Relaxed structures from a DFT study of N on O's site in amorphous In-Ga-Zn oxide (In:Ga:Zn = 2:3:1)

They can include metastable forms and reference structures, such as a clean host or a free molecule. Learned potentials proposed many of the starting structures, and made any amorphous part.

A periodic cell (Ga36In24NO101Zn12, charge -1), relaxed in HSE06:
174
Lattice="12.9229 0 0 0 12.9229 0 0 0 12.9229" pbc="T T T"
Zn 12.545 3.507 0.071
O 7.395 8.416 0.109
O 3.565 2.362 0.206
Ga 2.842 4.085 0.225
Zn 6.22 4.495 0.444
O 1.138 4.656 0.45
O 1.747 7.79 0.536
O 8.614 2.723 0.689
Zn 1.25 11.361 0.681
Ga 9.507 4.31 0.809
O 8.062 5.547 0.817
Zn 10.421 11.583 0.899
O 6.31 1.14 1.043
Ga 12.177 8.837 0.993
O 5.691 10.993 1.11
O 11.607 2.186 1.209
O 4.538 8.399 1.192
Ga 2.904 9.092 1.154
O 10.483 9.623 1.181
O 3.748 12.663 1.182
O 1.102 0.291 1.268
Ga 7.059 12.312 1.278
Ga 2.691 1.184 1.445
Zn 4.761 6.597 1.524
O 3.67 5.061 1.57
O 8.852 12.82 1.609
In 1.081 6.214 1.822
In 6.389 9.134 1.807
Ga 7.311 2.393 1.92
O 12.144 7.22 1.851
O 0.167 10.195 1.904
Ga 12.488 0.806 2.037
O 6.091 3.747 2.154
O 9.877 4.447 2.645
O 8.127 9.991 2.615
O 2.887 10.246 2.61
O 11.356 12.342 2.574
O 2.541 2.524 2.684
Zn 7.877 6.116 2.736
O 12.78 4.6 2.831
O 6.306 7.219 2.758
Ga 9.669 9.084 2.789
Zn 11.4 3.097 2.903
In 4.486 11.577 2.9
In 4.157 3.737 3.173
O 6.521 12.42 3.171
In 11.159 6.084 3.287
O 9.407 7.292 3.308
O 2.109 7.18 3.381
In 9.572 0.311 3.513
O 0.124 1.793 3.507
O 7.931 1.967 3.607
Ga 12.349 10.784 3.558
Ga 1.039 3.469 3.797
O 5.681 9.894 3.887
Zn 2.243 9.137 4.003
O 10.826 9.819 4.063
Zn 7.375 10.879 4.177
O 4.235 0.295 4.273
O 10.503 1.986 4.395
O 2.544 4.442 4.379
In 6.173 1.082 4.501
O 4.734 5.904 4.49
O 7.563 5.204 4.587
In 5.467 7.958 4.604
O 5.419 3.051 4.726
In 8.999 3.488 4.685
Ga 2.914 6.255 4.754
O 12.652 12.143 4.823
O 12.321 6.413 4.905
O 0.583 9.668 4.859
O 8.733 12.052 4.972
Ga 5.915 4.711 5.343
O 10.144 5.143 5.317
O 3.542 8.351 5.342
In 12.498 1.369 5.505
N 0.147 3.482 5.568
In 8.684 6.686 5.667
O 8.657 8.744 5.704
O 2.768 11.046 5.949
In 3.326 0.586 6.031
In 0.382 7.731 6.027
Ga 0.975 11.402 5.961
Ga 11.904 4.921 6.105
In 10.454 9.695 6.133
O 6.741 0.562 6.425
O 2.098 6.189 6.402
O 6.5 7.557 6.385
O 1.347 0.446 6.522
O 8.178 3.232 6.646
O 3.33 2.603 6.813
In 1.77 4.007 6.767
Ga 3.226 9.467 6.823
Ga 8.388 12.244 6.791
O 7.026 10.84 7.014
O 5.542 4.95 7.097
O 11.869 8.664 7.171
Ga 7.483 9.002 7.299
O 9.938 11.296 7.309
O 11.687 1.121 7.434
O 10.965 3.884 7.524
O 12.701 5.971 7.45
O 1.663 8.63 7.505
O 0.033 11.108 7.547
Ga 7.314 1.869 7.608
O 8.68 6.028 7.688
Ga 9.214 4.273 7.806
Ga 5.521 11.629 7.821
O 4.126 12.858 7.808
Ga 5.67 6.583 7.961
O 4.548 10.046 7.995
O 8.701 0.734 8.068
O 4.035 7.437 8.212
Ga 2.329 6.731 8.253
O 9.049 8.992 8.308
Ga 12.168 12.539 8.35
Zn 1.927 1.163 8.397
O 0.859 2.782 8.449
In 4.399 3.555 8.387
Ga 11.961 2.703 8.505
Ga 0.086 9.489 8.489
O 2.617 4.814 8.632
O 6.265 2.68 8.839
O 6.64 7.956 8.908
Ga 9.848 10.61 9.1
Ga 12.411 6.078 9.227
O 6.112 12.611 9.266
O 0.699 0.029 9.501
In 8.841 7.239 9.45
Ga 9.698 0.842 9.639
O 3.393 2 9.598
O 8.993 3.767 9.562
O 5.376 5.315 9.64
O 11.461 9.74 9.621
O 10.825 12.3 9.59
O 1.067 7.001 9.68
In 4.813 8.873 9.716
Ga 4.389 0.418 9.752
O 10.929 6.867 9.942
O 1.347 9.8 9.897
O 11.108 2.015 10.049
O 12.423 4.414 9.985
O 8.328 11.137 10.01
In 1.56 3.657 10.263
In 7.059 4.072 10.257
Ga 1.562 11.531 10.474
O 3.322 12.001 10.531
Zn 10.604 3.985 10.698
Ga 7.241 12.586 10.752
O 8.427 1.085 10.929
O 7.942 5.956 10.869
O 3.621 7.636 10.932
Ga 11.091 8.469 10.903
Ga 4.365 5.959 11.074
O 9.277 8.561 11.129
O 5.648 10.115 11.108
In 12.447 0.668 11.41
O 3.109 4.653 11.416
In 1.602 8.29 11.383
O 5.357 0.368 11.491
In 7.724 9.885 11.602
O 0.65 2.404 11.694
O 6.098 3.288 11.906
O 0.49 11.832 11.893
O 12.447 8.538 12.107
In 4.411 11.414 12.325
Ga 7.434 6.747 12.408
O 7.613 11.806 12.441
O 10.835 0.005 12.511
O 10.819 4.433 12.528
O 5.596 6.129 12.524
Ga 5.257 1.802 12.582
O 2.643 10.221 12.628
Zn 9.29 1.072 12.787
